Relaxed structures: P-31m CaSb2O6(10-12) on Fm-3m BaSe(100)

2 cells of CaSb2O6(10-12) on 5 of BaSe(100), with [1-210] along [01-3]; the film is strained by +0.7% and −0.5% in the plane and +0.1% along its normal. The learned potential PET-MAD placed the film on the substrate, for up to three pairs of terminations. DFT then relaxed up to 6 Å on each side of the interface, with the rest of the substrate held and the rest of the film rigid, and the same atoms of each slab alone.

The interface (30 Ba, 18 Ca, 108 O, 36 Sb and 30 Se atoms), relaxed in r2SCAN+rVV10:
222
Lattice="4.6734 9.3468 0 -9.3468 4.6734 0 0 0 51.2" pbc="T T F"
Se 0.002 0.005 6.539
Se -4.672 4.679 6.539
Se 0.002 4.679 6.539
Se -4.672 9.352 6.539
Se 0.002 9.352 6.539
Ba -2.334 2.34 6.562
Ba -7.008 7.014 6.562
Ba -2.334 7.014 6.562
Ba 2.339 7.014 6.562
Ba -2.334 11.687 6.562
Ba 0.003 0.005 9.791
Se -2.335 2.343 9.797
Ba -4.67 4.679 9.791
Ba 0.003 4.679 9.791
Se -7.008 7.017 9.797
Se -2.335 7.017 9.797
Se 2.338 7.017 9.797
Ba -4.67 9.352 9.791
Ba 0.003 9.352 9.791
Se -2.335 11.69 9.797
Se 0 0 13.112
Ba -2.337 2.337 13.112
Se -4.673 4.673 13.112
Se 0 4.673 13.112
Ba -7.01 7.01 13.112
Ba -2.337 7.01 13.112
Ba 2.337 7.01 13.112
Se -4.673 9.347 13.112
Se 0 9.347 13.112
Ba -2.337 11.684 13.112
Ba 0 0 16.416
Se -2.337 2.337 16.416
Ba -4.673 4.673 16.416
Ba 0 4.673 16.416
Se -7.01 7.01 16.416
Se -2.337 7.01 16.416
Se 2.337 7.01 16.416
Ba -4.673 9.347 16.416
Ba 0 9.347 16.416
Se -2.337 11.684 16.416
Se -4.691 4.698 19.63
Ba -2.398 7.007 19.605
Ba -2.396 2.359 19.677
Se -9.273 4.685 19.686
Se -0.041 9.264 19.726
Ba -2.262 11.682 19.676
Se -0.018 4.727 19.825
Ba 2.361 7.016 19.773
Se -4.654 9.4 19.791
Ba -6.935 7.048 19.885
Se -3.636 6.398 22.648
Se -2.284 2.015 22.745
Ba -9.227 4.747 22.82
Se -2.203 11.62 22.93
Ba -0.355 4.622 23.115
Ba 0.017 9.017 23.077
Se 2.491 7.124 23.177
Ba -4.805 9.536 23.29
Se -7.338 7.266 23.374
Ba -4.351 3.725 24.378
O -2.35 8.881 24.68
O -1.514 6.157 25.021
Sb -3.249 7.143 25.001
O -0.086 10.549 25.12
Sb -2.149 10.874 25.478
O -4.038 11.018 25.589
O -1.818 3.346 25.801
O -4.771 7.949 25.802
O 0.562 7.965 25.961
O -6.247 3.242 26.167
Ca -7.165 7.789 26.186
Ca 3.837 7.867 26.151
O -3.545 5.561 26.44
O 2.493 9.844 26.434
O 0.365 5.077 26.597
Sb -1.637 5.095 26.703
Sb 0.47 9.741 26.813
O 0.261 1.886 27.193
O -1.505 9.89 27.152
Sb -1.739 2.151 27.395
O 2.594 6.537 27.382
Sb 0.632 6.813 27.549
O -3.725 2.114 27.702
O -1.343 6.727 27.811
Ca -5.317 3.832 28.143
O -4.204 13.159 28.082
O -6.465 8.529 28.185
O -1.647 3.921 28.325
Ca -2.943 8.528 28.306
O 0.751 8.605 28.445
O -6.752 5.751 28.562
O -4.409 10.353 28.746
Sb -8.732 5.613 28.912
O -1.339 1.191 29.121
Sb -6.375 10.288 29.087
O 1.014 5.856 29.279
O -4.387 7.096 29.474
O -2.028 11.82 29.49
Sb -6.355 7.326 29.739
Sb -3.992 12.03 29.717
O 1.024 2.574 29.981
O 3.392 7.281 30.071
O -4.106 4.359 30.279
O -1.773 9.029 30.285
Ca -0.499 4.398 30.401
Ca 1.876 9.105 30.431
O -8.512 4.481 30.549
O -6.214 9.089 30.661
O -1.979 6.22 30.86
O 0.357 10.893 30.86
Sb -3.953 6.136 31.158
Sb -1.617 10.809 31.158
O -5.926 6.339 31.387
O -3.59 11.013 31.387
O -1.947 2.994 31.669
O 0.389 7.667 31.669
Sb -3.92 3.198 31.898
Sb -1.584 7.871 31.898
O -5.894 3.116 32.195
O -3.557 7.789 32.195
O 0.665 4.895 32.471
O 3.001 9.569 32.471
Ca -7.398 4.937 32.624
Ca -5.062 9.61 32.624
O -3.777 4.979 32.774
O -1.44 9.652 32.774
O 0.445 2.087 33.049
O 2.782 6.76 33.049
Sb -1.529 2.003 33.347
Sb 0.808 6.676 33.347
O -3.502 2.206 33.576
O -1.165 6.88 33.576
O -6.533 8.207 33.858
O -4.196 12.881 33.858
Sb 0.841 3.738 34.087
Sb 3.178 8.411 34.087
O -1.133 3.656 34.384
O 1.204 8.329 34.384
O -6.258 5.436 34.66
O -3.921 10.109 34.66
Ca -2.637 5.477 34.814
Ca -0.3 10.15 34.814
O -1.352 0.846 34.963
O 0.985 5.519 34.963
O -4.14 7.3 35.238
O -1.804 11.974 35.238
Sb -6.114 7.216 35.537
Sb -3.778 11.89 35.537
O 1.26 2.747 35.766
O 3.596 7.42 35.766
O -4.108 4.074 36.047
O -1.772 8.748 36.047
Sb -6.081 4.278 36.276
Sb -3.745 8.952 36.276
O -8.055 4.196 36.574
O -5.718 8.87 36.574
O -1.496 5.976 36.849
O 0.84 10.649 36.849
Ca -0.212 1.344 37.003
Ca 2.124 6.017 37.003
O -5.938 6.059 37.153
O -3.601 10.733 37.153
O -1.716 3.167 37.428
O 0.621 7.841 37.428
Sb -3.69 3.083 37.726
Sb -1.353 7.757 37.726
O -5.663 3.287 37.955
O -3.326 7.96 37.955
O 0.653 4.614 38.237
O 2.99 9.288 38.237
Sb -1.32 4.818 38.466
Sb 1.017 9.492 38.466
O -3.294 4.736 38.763
O -0.957 9.41 38.763
O -8.419 6.516 39.039
O -6.082 11.19 39.039
O -3.54 1.925 39.332
Ca -4.768 6.552 39.259
O -1.203 6.598 39.332
Ca -2.431 11.226 39.259
O -6.29 8.376 39.651
O -3.953 13.05 39.651
Sb 1.072 3.63 39.904
Sb 3.409 8.303 39.904
O -0.897 3.828 40.136
O 1.44 8.502 40.136
O -6.272 5.168 40.531
O -3.935 9.841 40.531
Sb -8.243 5.367 40.678
Sb -5.907 10.041 40.678
O -0.873 0.589 40.969
O 1.464 5.263 40.969
Ca -2.46 2.451 41.332
O -3.692 7.094 41.344
Ca -0.123 7.125 41.332
O -1.355 11.767 41.344
O 1.241 2.491 41.53
O 3.578 7.164 41.53
O -3.901 4.302 41.954
O -1.564 8.975 41.954
Sb -5.866 4.195 42.253
Sb -3.529 8.868 42.253
O -7.868 4.481 42.438
O -5.531 9.154 42.438
O -1.503 5.65 42.462
O 0.834 10.323 42.462
Sb -3.457 5.943 43.009
Sb -1.121 10.617 43.009
O -1.386 2.628 43.248
O 0.951 7.301 43.248
O -5.476 5.861 43.295
O -3.139 10.534 43.295
Ca -7.013 7.723 43.434
Ca -4.676 12.397 43.434
O -5.773 3.042 43.844
Sb -1.037 4.335 43.849
O -3.436 7.715 43.844
Sb 1.3 9.009 43.849
O 0.725 4.308 44.439
O 3.061 8.982 44.439
O -2.714 4.992 44.619
O -0.377 9.666 44.619

The strained slab of P-31m CaSb2O6(10-12) alone (18 Ca, 108 O and 36 Sb atoms), relaxed in r2SCAN+rVV10:
162
Lattice="4.6734 9.3468 0 -9.3468 4.6734 0 0 0 33.6" pbc="T T F"
O -2.533 5.949 7
O -0.197 10.622 7
O -5.955 6.632 7.168
O -3.619 11.305 7.168
O -1.814 3.242 7.78
Sb -4.202 6.611 7.769
O 0.523 7.915 7.78
Sb -1.866 11.283 7.77
Ca -7.576 7.897 8.158
Ca -5.239 12.57 8.158
O 0.22 5.098 8.32
O 2.557 9.772 8.319
O -6.193 3.636 8.377
O -3.856 8.31 8.377
Sb -1.792 5.007 8.617
Sb 0.545 9.681 8.617
O 0.277 1.802 9.169
O -3.742 5.302 9.163
O 2.614 6.475 9.169
O -1.405 9.976 9.164
Sb -1.726 2.086 9.364
Sb 0.611 6.76 9.364
O -3.685 1.978 9.665
O -1.347 6.651 9.665
O -6.494 8.461 10.076
O -4.157 13.134 10.076
Ca -5.131 3.829 10.296
O -1.567 3.858 10.274
Ca -2.794 8.502 10.296
O 0.77 8.532 10.274
O -6.719 5.696 10.639
O -4.382 10.369 10.639
Sb -8.693 5.587 10.923
Sb -6.356 10.26 10.923
O -1.314 1.118 11.08
O 1.023 5.791 11.08
O -4.362 7.125 11.485
O -2.025 11.799 11.486
Sb -6.33 7.324 11.709
Sb -3.994 11.997 11.709
O 1.034 2.573 11.955
O 3.37 7.246 11.956
O -4.043 4.36 12.291
O -1.706 9.033 12.291
Ca -0.484 4.402 12.353
Ca 1.852 9.075 12.353
O -8.533 4.443 12.552
O -6.196 9.117 12.552
O -1.96 6.222 12.854
O 0.377 10.896 12.854
Sb -3.934 6.138 13.153
Sb -1.597 10.812 13.153
O -5.907 6.342 13.382
O -3.57 11.015 13.382
O -1.928 2.996 13.663
O 0.409 7.669 13.663
Sb -3.901 3.2 13.893
Sb -1.564 7.873 13.893
O -5.875 3.118 14.19
O -3.538 7.791 14.19
O 0.684 4.898 14.465
O 3.021 9.571 14.465
Ca -7.379 4.939 14.619
Ca -5.042 9.613 14.619
O -3.757 4.981 14.769
O -1.42 9.655 14.769
O 0.465 2.089 15.043
O 2.801 6.762 15.043
Sb -1.509 2.005 15.342
Sb 0.828 6.679 15.342
O -3.482 2.209 15.571
O -1.145 6.882 15.571
O -6.513 8.21 15.853
O -4.177 12.883 15.853
Sb 0.861 3.74 16.082
Sb 3.197 8.414 16.082
O -1.113 3.658 16.379
O 1.224 8.332 16.379
O -6.238 5.438 16.655
O -3.901 10.111 16.655
Ca -2.618 5.479 16.808
Ca -0.281 10.153 16.808
O -1.332 0.848 16.958
O 1.004 5.522 16.958
O -4.121 7.303 17.233
O -1.784 11.976 17.233
Sb -6.095 7.219 17.531
Sb -3.758 11.892 17.531
O 1.279 2.749 17.761
O 3.616 7.422 17.761
O -4.089 4.077 18.042
O -1.752 8.75 18.042
Sb -6.062 4.28 18.271
Sb -3.725 8.954 18.271
O -8.036 4.199 18.568
O -5.699 8.872 18.568
O -1.477 5.978 18.844
O 0.86 10.652 18.844
Ca -0.193 1.346 18.998
Ca 2.144 6.02 18.998
O -5.918 6.062 19.147
O -3.581 10.735 19.147
O -1.696 3.17 19.422
O 0.64 7.843 19.422
Sb -3.67 3.086 19.721
Sb -1.333 7.759 19.721
O -5.643 3.289 19.95
O -3.307 7.963 19.95
O 0.673 4.617 20.231
O 3.009 9.29 20.231
Sb -1.3 4.821 20.461
Sb 1.036 9.494 20.461
O -3.274 4.739 20.758
O -0.938 9.412 20.758
O -8.399 6.518 21.034
O -6.062 11.192 21.034
O -3.521 1.927 21.326
Ca -4.748 6.554 21.254
O -1.184 6.6 21.326
Ca -2.411 11.228 21.254
O -6.27 8.379 21.646
O -3.933 13.052 21.646
Sb 1.092 3.632 21.899
Sb 3.429 8.306 21.899
O -0.877 3.831 22.131
O 1.46 8.504 22.131
O -6.253 5.17 22.525
O -3.916 9.844 22.525
Sb -8.224 5.37 22.673
Sb -5.887 10.043 22.673
O -0.853 0.592 22.964
O 1.483 5.265 22.964
Ca -2.44 2.454 23.326
O -3.672 7.096 23.339
Ca -0.103 7.127 23.326
O -1.336 11.77 23.339
O -8.086 7.167 23.525
O -5.75 11.84 23.525
O -3.881 4.304 23.948
O -1.544 8.978 23.948
Sb -5.846 4.197 24.248
Sb -3.509 8.871 24.248
O -7.849 4.483 24.433
O -5.512 9.157 24.433
O -1.484 5.652 24.457
O 0.853 10.326 24.457
Sb -3.438 5.946 25.004
Sb -1.101 10.619 25.004
O -1.366 2.63 25.243
O 0.971 7.304 25.243
O -5.456 5.863 25.29
O -3.12 10.537 25.29
Ca -6.993 7.726 25.429
Ca -4.656 12.399 25.429
O -5.753 3.044 25.838
Sb -1.018 4.338 25.844
O -3.417 7.717 25.838
Sb 1.319 9.011 25.844
O 0.744 4.311 26.434
O 3.081 8.984 26.434
O -2.694 4.995 26.613
O -0.358 9.668 26.613
